Relaxed surfaces of TmPt2Sn (P63/mmc)

Miller indices refer to the conventional cell with roughly a = 4.5 Å, c = 9.0 Å. A slab's termination, or an adsorbate's site, needn't be the most stable one. Unless it was free, the lattice is the bulk crystal's, which may come from another functional.

A (10-12) slab (12 Pt, 6 Sn and 6 Tm atoms), relaxed in RPBE:
24
Lattice="4.5763 0 0 0 12.0581 0 0 0 24.1727" pbc="T T F"
Pt 2.288 3.202 8.011
Tm 0 10.066 8.837
Sn 2.288 0.77 8.929
Sn 0 6.751 8.926
Pt 2.288 8.242 8.878
Tm 0 3.322 9.642
Pt 2.288 5.416 9.587
Pt 0 0.479 10.467
Pt 2.288 10.506 10.527
Pt 0 5.747 11.611
Tm 2.288 7.667 11.649
Sn 2.288 4.243 12.086
Sn 0 10.272 12.086
Tm 2.288 0.818 12.524
Pt 0 2.739 12.562
Pt 2.288 10.037 13.646
Pt 0 8.006 13.706
Tm 0 5.163 14.531
Pt 2.288 3.069 14.586
Sn 0 1.735 15.246
Sn 2.288 7.715 15.244
Pt 2.288 0.243 15.295
Tm 0 10.477 15.335
Pt 2.288 5.283 16.162

A (10-12) slab with C added as an adsorbate (1 C, 24 Pt, 12 Sn and 12 Tm atoms), relaxed in RPBE with the first 30 atoms held:
49
Lattice="9.1525 0 0 0 12.0581 0 0 0 24.1727" pbc="T T F"
Pt 2.288 3.202 6.761
Pt 6.864 3.202 6.761
Pt 2.288 8.242 7.628
Pt 6.864 8.242 7.628
Tm 0 10.066 7.587
Tm 4.576 10.066 7.587
Sn 2.288 0.77 7.679
Sn 6.864 0.77 7.679
Sn 0 6.751 7.676
Sn 4.576 6.751 7.676
Pt 2.288 5.416 8.337
Pt 6.864 5.416 8.337
Tm 0 3.322 8.392
Tm 4.576 3.322 8.392
Pt 0 0.479 9.217
Pt 4.576 0.479 9.217
Pt 2.288 10.506 9.277
Pt 6.864 10.506 9.277
Pt 0 5.747 10.361
Pt 4.576 5.747 10.361
Tm 2.288 7.667 10.399
Tm 6.864 7.667 10.399
Sn 2.288 4.243 10.836
Sn 6.864 4.243 10.836
Sn 0 10.272 10.836
Sn 4.576 10.272 10.836
Tm 2.288 0.818 11.274
Tm 6.864 0.818 11.274
Pt 0 2.739 11.312
Pt 4.576 2.739 11.312
Pt 2.288 10.071 12.241
Pt 6.864 9.99 12.354
Pt 4.589 7.974 12.452
Pt 9.14 7.974 12.452
Pt 2.288 3.005 13.345
Pt 6.864 3.037 13.316
Tm 0.013 5.144 13.276
Tm 4.563 5.144 13.276
Pt 6.864 0.213 14.04
Sn 0.009 1.654 13.973
Sn 4.567 1.654 13.973
Sn 2.288 7.791 14.039
Pt 2.288 0.183 14.129
Sn 6.864 7.716 14.062
Tm 4.639 10.306 14.185
Tm 9.089 10.306 14.184
C 2.288 10.174 14.443
Pt 2.288 5.276 14.883
Pt 6.864 5.251 14.895

A (10-12) slab with C added as an adsorbate (1 C, 24 Pt, 12 Sn and 12 Tm atoms), relaxed in RPBE with the first 30 atoms held:
49
Lattice="9.1525 0 0 0 12.0581 0 0 0 24.1727" pbc="T T F"
Pt 2.288 3.202 6.761
Pt 6.864 3.202 6.761
Pt 2.288 8.242 7.628
Pt 6.864 8.242 7.628
Tm 0 10.066 7.587
Tm 4.576 10.066 7.587
Sn 2.288 0.77 7.679
Sn 6.864 0.77 7.679
Sn 0 6.751 7.676
Sn 4.576 6.751 7.676
Pt 2.288 5.416 8.337
Pt 6.864 5.416 8.337
Tm 0 3.322 8.392
Tm 4.576 3.322 8.392
Pt 0 0.479 9.217
Pt 4.576 0.479 9.217
Pt 2.288 10.506 9.277
Pt 6.864 10.506 9.277
Pt 0 5.747 10.361
Pt 4.576 5.747 10.361
Tm 2.288 7.667 10.399
Tm 6.864 7.667 10.399
Sn 2.288 4.243 10.836
Sn 6.864 4.243 10.836
Sn 0 10.272 10.836
Sn 4.576 10.272 10.836
Tm 2.288 0.818 11.274
Tm 6.864 0.818 11.274
Pt 0 2.739 11.312
Pt 4.576 2.739 11.312
Pt 4.573 7.998 12.439
Pt 2.292 10.009 12.421
Pt 6.862 10.018 12.373
Pt 9.12 8.004 12.475
Pt 6.869 3.042 13.298
Pt 2.455 3.072 13.315
Tm 4.562 5.196 13.282
Tm 9.005 5.187 13.276
Sn 4.629 1.637 13.93
Pt 2.242 0.247 14.039
Sn 2.28 7.688 13.961
Pt 6.883 0.174 14.062
Sn 6.833 7.75 14.062
Tm 4.586 10.441 14.092
Tm 9.15 10.457 14.092
Sn 9.078 1.805 14.356
C 1.276 3.5 14.827
Pt 6.777 5.277 14.916
Pt 2.066 5.288 15.036

A (10-12) slab with CH3 added as an adsorbate (1 C, 3 H, 24 Pt, 12 Sn and 12 Tm atoms), relaxed in RPBE with the first 30 atoms held:
52
Lattice="9.1525 0 0 0 12.0581 0 0 0 24.1727" pbc="T T F"
Pt 2.288 3.202 6.761
Pt 6.864 3.202 6.761
Pt 2.288 8.242 7.628
Pt 6.864 8.242 7.628
Tm 0 10.066 7.587
Tm 4.576 10.066 7.587
Sn 2.288 0.77 7.679
Sn 6.864 0.77 7.679
Sn 0 6.751 7.676
Sn 4.576 6.751 7.676
Pt 2.288 5.416 8.337
Pt 6.864 5.416 8.337
Tm 0 3.322 8.392
Tm 4.576 3.322 8.392
Pt 0 0.479 9.217
Pt 4.576 0.479 9.217
Pt 2.288 10.506 9.277
Pt 6.864 10.506 9.277
Pt 0 5.747 10.361
Pt 4.576 5.747 10.361
Tm 2.288 7.667 10.399
Tm 6.864 7.667 10.399
Sn 2.288 4.243 10.836
Sn 6.864 4.243 10.836
Sn 0 10.272 10.836
Sn 4.576 10.272 10.836
Tm 2.288 0.818 11.274
Tm 6.864 0.818 11.274
Pt 0 2.739 11.312
Pt 4.576 2.739 11.312
Pt 2.288 10.028 12.388
Pt 6.864 10.05 12.399
Pt 0.015 7.997 12.462
Pt 4.558 7.996 12.46
Pt 2.288 3.07 13.328
Tm 0.022 5.138 13.295
Tm 4.556 5.137 13.293
Pt 6.863 3.15 13.363
Sn 6.862 7.613 13.856
Pt 2.288 0.251 14.039
Pt 6.864 0.263 14.027
Sn 4.587 1.751 13.99
Sn 9.141 1.751 13.988
Sn 2.287 7.711 14.027
Tm 0.016 10.491 14.081
Tm 4.56 10.49 14.082
Pt 2.29 5.275 14.943
Pt 6.874 5.281 15.046
C 6.886 5.972 17.021
H 7.482 6.875 17.204
H 5.85 6.148 17.348
H 7.314 5.138 17.602

A (10-12) slab with CH3 added as an adsorbate (1 C, 3 H, 24 Pt, 12 Sn and 12 Tm atoms), relaxed in RPBE with the first 30 atoms held:
52
Lattice="9.1525 0 0 0 12.0581 0 0 0 24.1727" pbc="T T F"
Pt 2.288 3.202 6.761
Pt 6.864 3.202 6.761
Pt 2.288 8.242 7.628
Pt 6.864 8.242 7.628
Tm 0 10.066 7.587
Tm 4.576 10.066 7.587
Sn 2.288 0.77 7.679
Sn 6.864 0.77 7.679
Sn 0 6.751 7.676
Sn 4.576 6.751 7.676
Pt 2.288 5.416 8.337
Pt 6.864 5.416 8.337
Tm 0 3.322 8.392
Tm 4.576 3.322 8.392
Pt 0 0.479 9.217
Pt 4.576 0.479 9.217
Pt 2.288 10.506 9.277
Pt 6.864 10.506 9.277
Pt 0 5.747 10.361
Pt 4.576 5.747 10.361
Tm 2.288 7.667 10.399
Tm 6.864 7.667 10.399
Sn 2.288 4.243 10.836
Sn 6.864 4.243 10.836
Sn 0 10.272 10.836
Sn 4.576 10.272 10.836
Tm 2.288 0.818 11.274
Tm 6.864 0.818 11.274
Pt 0 2.739 11.312
Pt 4.576 2.739 11.312
Pt 4.624 7.979 12.417
Pt 9.105 7.979 12.417
Pt 2.288 9.963 12.443
Pt 6.864 10.017 12.382
Pt 2.288 3.044 13.297
Pt 6.864 3.057 13.332
Tm 0.036 5.118 13.333
Tm 4.543 5.118 13.331
Sn 2.288 7.514 13.764
Pt 2.288 0.208 14.033
Pt 6.864 0.222 14.037
Sn 4.577 1.69 13.967
Sn 9.151 1.689 13.964
Sn 6.865 7.687 14.005
Tm 4.584 10.438 14.087
Tm 9.144 10.437 14.087
Pt 6.865 5.256 14.919
Pt 2.292 5.246 15.109
H 2.223 2.974 16.619
C 2.3 4.051 16.817
H 3.239 4.254 17.359
H 1.446 4.371 17.44

A (10-12) slab with CH3 added as an adsorbate (1 C, 3 H, 24 Pt, 12 Sn and 12 Tm atoms), relaxed in RPBE with the first 30 atoms held:
52
Lattice="9.1525 0 0 0 12.0581 0 0 0 24.1727" pbc="T T F"
Pt 2.288 3.202 6.761
Pt 6.864 3.202 6.761
Pt 2.288 8.242 7.628
Pt 6.864 8.242 7.628
Tm 0 10.066 7.587
Tm 4.576 10.066 7.587
Sn 2.288 0.77 7.679
Sn 6.864 0.77 7.679
Sn 0 6.751 7.676
Sn 4.576 6.751 7.676
Pt 2.288 5.416 8.337
Pt 6.864 5.416 8.337
Tm 0 3.322 8.392
Tm 4.576 3.322 8.392
Pt 0 0.479 9.217
Pt 4.576 0.479 9.217
Pt 2.288 10.506 9.277
Pt 6.864 10.506 9.277
Pt 0 5.747 10.361
Pt 4.576 5.747 10.361
Tm 2.288 7.667 10.399
Tm 6.864 7.667 10.399
Sn 2.288 4.243 10.836
Sn 6.864 4.243 10.836
Sn 0 10.272 10.836
Sn 4.576 10.272 10.836
Tm 2.288 0.818 11.274
Tm 6.864 0.818 11.274
Pt 0 2.739 11.312
Pt 4.576 2.739 11.312
Pt 2.288 10.009 12.403
Pt 6.864 10.046 12.359
Pt 0.006 8.004 12.465
Pt 4.57 8.004 12.466
Pt 6.864 2.912 13.327
Pt 2.288 3.051 13.326
Tm 0.021 5.126 13.258
Tm 4.555 5.126 13.258
Sn 6.865 7.614 13.893
Pt 2.288 0.216 14.033
Sn 0.016 1.719 14.024
Sn 4.56 1.719 14.024
Sn 2.288 7.71 14
Tm 4.632 10.482 14.107
Tm 9.097 10.482 14.107
Pt 6.864 0.243 14.364
Pt 6.864 5.191 14.829
Pt 2.288 5.273 14.903
C 6.865 10.919 16.045
H 6.008 10.218 16.199
H 7.721 10.216 16.197
H 6.867 11.565 16.936
